Relaxed structures from a DFT study of these cases:
- the reaction Ga* + F* + Htfac(g) → Ga(tfac)* + HF(g) (tfac = trifluoroacetylacetonate) at a top Ga atom (originally bonded to 3 F and 2 O) on fluorinated β-Ga2O3(010), with 11.6 F per nm²
- the reaction Ga(tfac)* + 2 F* → Ga vacancy + GaF2(tfac)(g) (tfac = trifluoroacetylacetonate) at a top Ga atom (originally bonded to 3 F and 2 O) on fluorinated β-Ga2O3(010), with 11.6 F per nm²
- the reaction Ga* + 3 F* → Ga vacancy + GaF3(g) at a top Ga atom (originally bonded to 3 F and 2 O) on fluorinated β-Ga2O3(010), with 11.6 F per nm²
- the reaction Ga* + 3 F* + Htfac(g) → Ga vacancy + GaF2(tfac)(g) + HF(g) (tfac = trifluoroacetylacetonate) at a top Ga atom (originally bonded to 3 F and 2 O) on fluorinated β-Ga2O3(010), with 11.6 F per nm²
- the vacancy left by removing a top Ga atom (originally bonded to 3 F and 2 O) and 3 F on fluorinated β-Ga2O3(010), with 11.6 F per nm²
- a top Ga atom (originally bonded to 3 F and 2 O) carrying 1 tfac (the surface has 1 F fewer; tfac = trifluoroacetylacetonate) on fluorinated β-Ga2O3(010), with 11.6 F per nm²

They can include metastable forms and reference structures, such as a clean host or a free molecule. Learned potentials proposed many of the starting structures, and made any amorphous part.

A slab (C5F34Ga48H4O58), relaxed in r2SCAN+rVV10 with the first 48 atoms held:
149
Lattice="11.595 0 0 -2.9132 11.8541 0 0 0 30" pbc="T T F"
F 0.421 1.846 6.002
F 6.207 1.847 6.006
F 2.45 10.017 6.001
F 8.243 10.016 6
F 1.438 5.93 6.186
F 7.235 5.929 6.186
F 4.337 5.929 6.371
F 10.134 5.93 6.371
Ga 0.072 5.023 7.224
Ga 5.868 5.022 7.224
Ga 2.802 6.839 7.224
Ga 8.6 6.838 7.224
F 1.545 0.019 7.572
F 7.342 0.02 7.572
Ga 1.18 1.976 7.566
Ga 6.975 1.976 7.567
O 1.456 3.825 7.609
F 4.438 3.794 7.647
O 7.253 3.825 7.608
F 10.237 3.793 7.646
O 1.418 8.035 7.608
O 7.216 8.034 7.609
F -1.565 8.067 7.646
F 4.232 8.066 7.645
Ga 1.692 9.885 7.566
Ga 7.489 9.884 7.566
F 1.327 11.842 7.574
F 7.126 11.844 7.573
O 0.003 5.939 8.832
O 2.871 5.923 8.832
O 5.801 5.938 8.832
O 8.669 5.922 8.832
O 2.711 2.022 8.922
O 8.508 2.022 8.923
Ga 2.882 4.02 8.894
Ga 8.68 4.019 8.893
Ga -0.009 7.841 8.893
Ga 5.79 7.84 8.894
O 0.161 9.838 8.921
O 5.959 9.839 8.92
Ga 4.268 1.071 9.055
Ga 10.066 1.071 9.054
O 0.104 1.823 9.086
O 5.9 1.823 9.087
O 2.77 10.037 9.085
O 8.567 10.038 9.085
Ga -1.396 10.79 9.053
Ga 4.402 10.79 9.053
Ga -0.034 4.845 10.314
Ga 5.764 4.847 10.321
Ga 2.906 7.017 10.314
Ga 8.713 7.011 10.322
O 4.159 3.97 10.379
O 9.955 3.97 10.372
O -1.283 7.902 10.376
O 4.515 7.891 10.374
O 1.541 3.849 10.468
O 7.333 3.844 10.468
O 1.341 8.026 10.47
O 7.134 8.004 10.466
O 4.266 0.079 10.615
O 10.066 0.056 10.586
Ga 1.347 1.858 10.559
Ga 7.129 1.851 10.568
Ga 1.531 10.021 10.569
Ga 7.329 9.999 10.559
O -1.394 11.801 10.583
O 4.412 11.796 10.586
O 0.064 5.891 11.837
Ga 2.989 4.077 11.891
Ga 8.773 4.07 11.884
O 5.856 5.855 11.872
O 2.816 5.993 11.853
O 8.606 5.986 11.861
Ga -0.106 7.806 11.895
Ga 5.697 7.772 11.884
O 2.796 2.086 11.988
O 8.589 2.082 11.98
O 0.085 9.791 11.989
O 5.888 9.766 11.981
Ga 10.16 1.079 12.125
O 0.17 1.962 12.073
O 5.967 1.957 12.091
O 2.691 9.934 12.095
O 8.504 9.875 12.075
Ga -1.495 10.771 12.116
Ga 4.318 10.774 12.128
Ga 4.362 1.069 12.2
O 4.199 4.128 13.424
O 10.021 4.116 13.351
Ga 5.852 4.838 13.403
Ga 0.042 4.886 13.361
Ga 2.82 7.042 13.36
Ga 8.619 6.98 13.403
O -1.339 7.717 13.388
O 4.467 7.752 13.355
Ga 1.447 1.895 13.545
O 1.591 3.931 13.487
O 7.423 3.912 13.525
O 7.063 7.929 13.535
O 1.255 7.962 13.512
Ga 7.249 1.898 13.569
Ga 7.229 9.937 13.554
Ga 1.437 9.997 13.603
O 7.227 11.84 13.611
O -1.468 11.852 13.603
O 4.391 11.852 13.613
O 4.337 0.047 13.75
O 2.836 2.134 14.831
O 8.686 2.109 14.847
F -0.102 2.15 14.804
F 5.743 2.156 14.793
Ga 3.006 3.986 14.85
F 2.815 5.972 14.843
O -0.009 9.742 14.838
F 3.002 9.67 14.768
F 8.778 9.694 14.816
Ga 8.962 3.946 14.873
F 0.124 5.917 14.871
F 5.881 5.915 14.893
F 8.591 5.902 14.897
Ga -0.232 7.897 14.882
Ga 5.535 7.886 14.877
O 5.823 9.729 14.854
Ga 10.07 0.904 15.22
Ga -1.404 10.936 15.207
Ga 4.454 10.93 15.226
Ga 4.276 1.006 15.405
F 11.567 0 16.071
F 3.056 11.774 16.092
F -0.17 11.83 16.278
F 5.857 11.842 16.265
F 9.786 4.092 16.418
F -0.814 7.695 16.517
F 4.808 7.724 16.459
O 3.168 4.217 16.659
O 4.428 1.831 17.11
H 0.423 4.483 17.178
C 2.403 3.885 17.64
H 1.454 5.782 17.751
C 1.21 4.73 17.903
C 3.617 1.798 18.084
C 2.687 2.765 18.43
F 1.57 11.478 18.523
H 0.799 4.57 18.897
C 3.694 0.569 19.017
F 2.478 0.042 19.23
H 2.077 2.588 19.305
F 4.185 0.946 20.213

A slab (C5F34Ga48H4O58), relaxed in r2SCAN+rVV10 with the first 48 atoms held:
149
Lattice="11.595 0 0 -2.9132 11.8541 0 0 0 30" pbc="T T F"
F 0.421 1.846 6.002
F 6.207 1.847 6.006
F 2.45 10.017 6.001
F 8.243 10.016 6
F 1.438 5.93 6.186
F 7.235 5.929 6.186
F 4.337 5.929 6.371
F 10.134 5.93 6.371
Ga 0.072 5.023 7.224
Ga 5.868 5.022 7.224
Ga 2.802 6.839 7.224
Ga 8.6 6.838 7.224
F 1.545 0.019 7.572
F 7.342 0.02 7.572
Ga 1.18 1.976 7.566
Ga 6.975 1.976 7.567
O 1.456 3.825 7.609
F 4.438 3.794 7.647
O 7.253 3.825 7.608
F 10.237 3.793 7.646
O 1.418 8.035 7.608
O 7.216 8.034 7.609
F -1.565 8.067 7.646
F 4.232 8.066 7.645
Ga 1.692 9.885 7.566
Ga 7.489 9.884 7.566
F 1.327 11.842 7.574
F 7.126 11.844 7.573
O 0.003 5.939 8.832
O 2.871 5.923 8.832
O 5.801 5.938 8.832
O 8.669 5.922 8.832
O 2.711 2.022 8.922
O 8.508 2.022 8.923
Ga 2.882 4.02 8.894
Ga 8.68 4.019 8.893
Ga -0.009 7.841 8.893
Ga 5.79 7.84 8.894
O 0.161 9.838 8.921
O 5.959 9.839 8.92
Ga 4.268 1.071 9.055
Ga 10.066 1.071 9.054
O 0.104 1.823 9.086
O 5.9 1.823 9.087
O 2.77 10.037 9.085
O 8.567 10.038 9.085
Ga -1.396 10.79 9.053
Ga 4.402 10.79 9.053
Ga -0.037 4.847 10.319
Ga 5.762 4.844 10.319
Ga 2.908 7.02 10.312
Ga 8.714 7.01 10.321
O 4.155 3.968 10.38
O 9.954 3.963 10.372
O -1.283 7.903 10.371
O 4.516 7.896 10.373
O 7.328 3.835 10.474
O 1.539 3.852 10.468
O 1.342 8.03 10.47
O 7.135 8.005 10.465
O 4.264 0.082 10.616
O 10.064 0.053 10.581
Ga 7.129 1.846 10.571
Ga 1.347 1.863 10.556
Ga 1.531 10.024 10.569
Ga 7.328 9.998 10.555
O -1.394 11.808 10.577
O 4.412 11.79 10.595
O 0.055 5.892 11.843
O 8.604 5.971 11.848
Ga 2.981 4.086 11.898
Ga 8.777 4.057 11.889
O 5.856 5.852 11.869
O 2.818 6.002 11.852
Ga -0.104 7.81 11.889
Ga 5.698 7.769 11.882
O 2.791 2.086 11.995
O 8.587 2.07 11.985
O 0.086 9.802 11.986
O 5.891 9.768 11.99
Ga 10.161 1.073 12.12
O 5.976 1.923 12.107
O 0.161 1.972 12.065
O 2.686 9.949 12.1
O 8.513 9.882 12.062
Ga -1.491 10.787 12.114
Ga 4.319 10.774 12.144
Ga 4.356 1.068 12.2
O 4.201 4.108 13.403
O 10.011 4.123 13.368
Ga 5.847 4.822 13.392
Ga 0.037 4.897 13.379
Ga 8.624 6.964 13.387
Ga 2.81 7.05 13.359
O -1.354 7.743 13.358
O 4.462 7.759 13.356
Ga 1.43 1.931 13.536
O 7.41 3.888 13.536
O 1.593 3.957 13.489
O 7.069 7.915 13.503
O 1.244 7.971 13.502
Ga 7.255 9.927 13.54
O 1.457 0.019 13.599
Ga 7.252 1.872 13.585
Ga 1.434 9.993 13.601
O 7.236 11.834 13.604
O 4.39 11.817 13.668
O 4.327 0.054 13.769
F 5.75 2.052 14.831
O 8.692 2.088 14.84
F -0.106 2.178 14.795
F 2.744 5.996 14.844
O 0 9.744 14.844
F 2.993 9.703 14.775
F 8.786 9.693 14.795
O 2.769 2.183 14.852
Ga 8.933 3.94 14.883
Ga 3.049 4.03 14.888
F 5.897 5.909 14.878
F 8.581 5.908 14.882
F 0.073 5.952 14.881
Ga 5.564 7.843 14.856
Ga -0.277 7.905 14.872
O 5.894 9.681 14.88
Ga 10.114 0.922 15.202
Ga -1.402 10.934 15.196
Ga 4.555 10.869 15.25
Ga 4.137 1.062 15.363
F 0.029 0.009 16.054
F -0.164 11.822 16.28
F 6.009 11.822 16.283
F 4.799 7.714 16.431
F -1.029 7.775 16.445
F 9.635 4.086 16.475
F 3.649 4.286 16.5
O 3.318 11.572 16.481
O 4.468 1.697 17.093
H 3.96 9.239 17.653
C 3.276 11.25 17.737
H 5.197 10.426 18.037
C 4.622 1.203 18.244
C 4.152 10.157 18.219
C 5.355 0.087 18.613
F 2.63 2.181 19.03
C 3.923 2.042 19.328
H 4.02 9.959 19.279
F 4.48 3.251 19.396
H 2.443 11.652 19.651
F 4.012 1.472 20.541

A slab (C5F34Ga48H4O58), relaxed in r2SCAN+rVV10 with the first 48 atoms held:
149
Lattice="11.595 0 0 -2.9132 11.8541 0 0 0 30" pbc="T T F"
F 0.421 1.846 6.002
F 6.207 1.847 6.006
F 2.45 10.017 6.001
F 8.243 10.016 6
F 1.438 5.93 6.186
F 7.235 5.929 6.186
F 4.337 5.929 6.371
F 10.134 5.93 6.371
Ga 0.072 5.023 7.224
Ga 5.868 5.022 7.224
Ga 2.802 6.839 7.224
Ga 8.6 6.838 7.224
F 1.545 0.019 7.572
F 7.342 0.02 7.572
Ga 1.18 1.976 7.566
Ga 6.975 1.976 7.567
O 1.456 3.825 7.609
F 4.438 3.794 7.647
O 7.253 3.825 7.608
F 10.237 3.793 7.646
O 1.418 8.035 7.608
O 7.216 8.034 7.609
F -1.565 8.067 7.646
F 4.232 8.066 7.645
Ga 1.692 9.885 7.566
Ga 7.489 9.884 7.566
F 1.327 11.842 7.574
F 7.126 11.844 7.573
O 0.003 5.939 8.832
O 2.871 5.923 8.832
O 5.801 5.938 8.832
O 8.669 5.922 8.832
O 2.711 2.022 8.922
O 8.508 2.022 8.923
Ga 2.882 4.02 8.894
Ga 8.68 4.019 8.893
Ga -0.009 7.841 8.893
Ga 5.79 7.84 8.894
O 0.161 9.838 8.921
O 5.959 9.839 8.92
Ga 4.268 1.071 9.055
Ga 10.066 1.071 9.054
O 0.104 1.823 9.086
O 5.9 1.823 9.087
O 2.77 10.037 9.085
O 8.567 10.038 9.085
Ga -1.396 10.79 9.053
Ga 4.402 10.79 9.053
Ga 5.764 4.841 10.312
Ga -0.043 4.85 10.321
Ga 2.91 7.017 10.319
Ga 8.708 7.013 10.319
O 4.155 3.966 10.374
O 9.954 3.958 10.373
O -1.283 7.898 10.372
O 4.516 7.894 10.379
O 7.329 3.831 10.47
O 1.536 3.856 10.465
O 1.343 8.026 10.474
O 7.132 8.01 10.467
O 4.259 0.07 10.596
O 10.065 0.052 10.578
Ga 7.141 1.837 10.569
Ga 1.343 1.863 10.555
Ga 1.543 10.014 10.571
Ga 7.325 9.997 10.556
O -1.393 11.807 10.581
O 4.407 11.778 10.614
O 0.067 5.89 11.848
O 8.616 5.968 11.843
Ga 2.973 4.091 11.882
Ga 8.776 4.051 11.892
O 5.854 5.859 11.852
O 2.815 6.009 11.869
Ga -0.106 7.804 11.888
Ga 5.69 7.775 11.898
O 2.781 2.092 11.99
O 8.585 2.058 11.986
O 0.084 9.791 11.985
O 5.881 9.774 11.994
Ga 4.353 1.086 12.145
Ga 10.162 1.073 12.114
O 5.985 1.91 12.1
O 0.158 1.979 12.062
O 2.695 9.937 12.107
O 8.511 9.889 12.065
Ga -1.489 10.788 12.12
Ga 4.315 10.792 12.199
O 4.21 4.101 13.356
O 10.025 4.12 13.363
Ga 5.861 4.811 13.359
Ga 0.047 4.897 13.387
Ga 2.824 7.039 13.392
Ga 8.635 6.964 13.379
O -1.34 7.739 13.365
O 4.47 7.753 13.401
Ga 1.417 1.934 13.541
O 1.602 3.945 13.502
O 7.427 3.889 13.503
O 7.078 7.904 13.488
O 1.261 7.972 13.536
Ga 7.242 9.929 13.536
O 1.436 0.027 13.605
Ga 7.238 1.866 13.601
Ga 1.419 9.989 13.586
O 7.216 11.841 13.598
O 4.281 0.044 13.669
O 4.346 11.805 13.768
O 8.674 2.114 14.84
F -0.114 2.167 14.798
F 5.679 2.157 14.775
F 5.928 5.867 14.844
F 8.779 9.682 14.794
O -0.019 9.773 14.842
F 2.921 9.808 14.829
O 2.778 2.18 14.88
Ga 3.108 4.018 14.856
Ga 8.942 3.956 14.875
F 8.598 5.912 14.88
F 0.09 5.952 14.883
F 2.773 5.951 14.877
Ga 5.621 7.83 14.887
Ga -0.264 7.922 14.882
O 5.904 9.676 14.853
Ga 10.073 0.924 15.195
Ga -1.442 10.939 15.204
Ga 4.117 0.993 15.251
Ga 4.534 10.798 15.363
F 8.642 11.849 16.054
F 2.661 0.04 16.284
F 8.834 0.038 16.28
F 3.872 4.15 16.43
O 5.353 0.286 16.48
F 9.657 4.087 16.464
F 5.007 7.573 16.494
F -0.981 7.775 16.466
O 4.203 10.159 17.091
H 4.686 2.61 17.626
C 5.399 0.609 17.736
H 3.478 1.416 18.083
C 4.526 1.703 18.219
C 4.047 10.649 18.242
C 3.316 11.767 18.612
F 6.033 9.667 19.036
H 4.693 1.928 19.269
C 4.738 9.804 19.326
F 4.18 8.594 19.381
H 6.229 0.202 19.651
F 4.641 10.365 20.542

A slab (C5F34Ga48H4O58), relaxed in r2SCAN+rVV10 with the first 48 atoms held:
149
Lattice="11.595 0 0 -2.9132 11.8541 0 0 0 30" pbc="T T F"
F 0.421 1.846 6.002
F 6.207 1.847 6.006
F 2.45 10.017 6.001
F 8.243 10.016 6
F 1.438 5.93 6.186
F 7.235 5.929 6.186
F 4.337 5.929 6.371
F 10.134 5.93 6.371
Ga 0.072 5.023 7.224
Ga 5.868 5.022 7.224
Ga 2.802 6.839 7.224
Ga 8.6 6.838 7.224
F 1.545 0.019 7.572
F 7.342 0.02 7.572
Ga 1.18 1.976 7.566
Ga 6.975 1.976 7.567
O 1.456 3.825 7.609
F 4.438 3.794 7.647
O 7.253 3.825 7.608
F 10.237 3.793 7.646
O 1.418 8.035 7.608
O 7.216 8.034 7.609
F -1.565 8.067 7.646
F 4.232 8.066 7.645
Ga 1.692 9.885 7.566
Ga 7.489 9.884 7.566
F 1.327 11.842 7.574
F 7.126 11.844 7.573
O 0.003 5.939 8.832
O 2.871 5.923 8.832
O 5.801 5.938 8.832
O 8.669 5.922 8.832
O 2.711 2.022 8.922
O 8.508 2.022 8.923
Ga 2.882 4.02 8.894
Ga 8.68 4.019 8.893
Ga -0.009 7.841 8.893
Ga 5.79 7.84 8.894
O 0.161 9.838 8.921
O 5.959 9.839 8.92
Ga 4.268 1.071 9.055
Ga 10.066 1.071 9.054
O 0.104 1.823 9.086
O 5.9 1.823 9.087
O 2.77 10.037 9.085
O 8.567 10.038 9.085
Ga -1.396 10.79 9.053
Ga 4.402 10.79 9.053
Ga -0.033 4.847 10.318
Ga 5.76 4.846 10.322
Ga 2.906 7.013 10.318
Ga 8.713 7.016 10.317
O 4.154 3.969 10.385
O 9.955 3.972 10.374
O -1.282 7.904 10.375
O 4.514 7.889 10.374
O 1.539 3.846 10.473
O 7.334 3.849 10.465
O 1.339 8.024 10.472
O 7.133 8.006 10.466
O 4.265 0.076 10.611
O 10.064 0.055 10.582
Ga 1.349 1.857 10.561
Ga 7.135 1.855 10.556
Ga 1.528 10.018 10.567
Ga 7.329 9.999 10.557
O -1.394 11.798 10.588
O 4.413 11.798 10.582
O 0.059 5.886 11.848
Ga 2.987 4.073 11.909
Ga 8.772 4.084 11.886
O 5.849 5.853 11.873
O 2.812 5.99 11.857
O 8.608 5.997 11.857
Ga -0.106 7.803 11.895
Ga 5.694 7.769 11.886
O 2.795 2.078 11.997
O 8.593 2.086 11.969
O 0.085 9.795 11.994
O 5.884 9.767 11.974
Ga 10.162 1.081 12.118
O 0.178 1.95 12.078
O 5.968 1.958 12.071
O 2.689 9.933 12.091
O 8.502 9.884 12.077
Ga -1.495 10.778 12.13
Ga 4.314 10.773 12.12
Ga 4.366 1.07 12.189
O 4.184 4.124 13.442
O 10.008 4.126 13.365
Ga 5.834 4.836 13.406
Ga 0.042 4.869 13.371
Ga 2.818 7.032 13.368
Ga 8.621 6.999 13.394
O -1.342 7.749 13.383
O 4.463 7.752 13.36
Ga 7.266 1.899 13.533
O 1.593 3.92 13.504
O 7.417 3.924 13.51
O 7.057 7.936 13.523
O 1.255 7.964 13.51
Ga 7.212 9.943 13.541
Ga 1.448 1.89 13.561
Ga 1.435 9.991 13.595
O -1.464 11.836 13.643
O 7.217 11.844 13.602
O 4.381 11.852 13.604
O 4.338 0.045 13.744
F 5.764 2.162 14.734
O 2.84 2.116 14.847
O 8.676 2.115 14.822
F -0.116 2.173 14.781
F 2.999 9.674 14.77
O 5.816 9.733 14.846
F 8.746 9.687 14.826
Ga 2.997 3.988 14.903
Ga 8.922 3.965 14.874
F 0.106 5.92 14.866
F 5.882 5.917 14.892
F 8.585 5.932 14.885
F 2.793 5.986 14.856
Ga -0.223 7.886 14.877
Ga 5.54 7.885 14.878
O 0.01 9.746 14.861
Ga 10.051 0.926 15.2
Ga -1.429 10.879 15.232
Ga 4.45 10.932 15.215
Ga 4.308 1.041 15.362
F 11.533 0.054 16.052
F 3.044 11.764 16.103
F 8.747 0 16.256
O -0.154 11.824 16.433
F 9.564 4.096 16.494
F -0.856 7.695 16.493
F 4.874 7.742 16.487
F 3.136 4.228 16.632
O 4.663 1.947 17.006
F -1.767 10.079 17.392
C 2.55 0.11 17.709
C 4.131 1.946 18.145
C -1.354 10.973 18.332
C 3.135 1.009 18.544
H 4.084 3.916 18.792
F -2.429 11.573 18.832
H 5.659 3.16 18.972
C 4.589 2.992 19.091
F -0.775 10.275 19.306
H 2.827 1.001 19.579
H 4.339 2.762 20.124

A molecule (C5F5GaH4O2), relaxed in r2SCAN+rVV10:
17
C5F5GaH4O2
Ga -0.383 -0.687 -2.275
F -1.396 -2.054 -2.603
F 0.357 0.161 -3.593
O -1.303 0.533 -1.165
C -0.935 0.751 0.037
C -1.841 1.772 0.738
F -1.467 2 2.003
F -3.102 1.329 0.752
F -1.811 2.935 0.08
C 0.129 0.199 0.723
C 1.02 -0.737 0.165
C 2.152 -1.271 0.973
O 0.944 -1.183 -1.029
H 0.287 0.506 1.744
H 2.139 -0.911 1.997
H 3.09 -0.98 0.495
H 2.118 -2.361 0.957
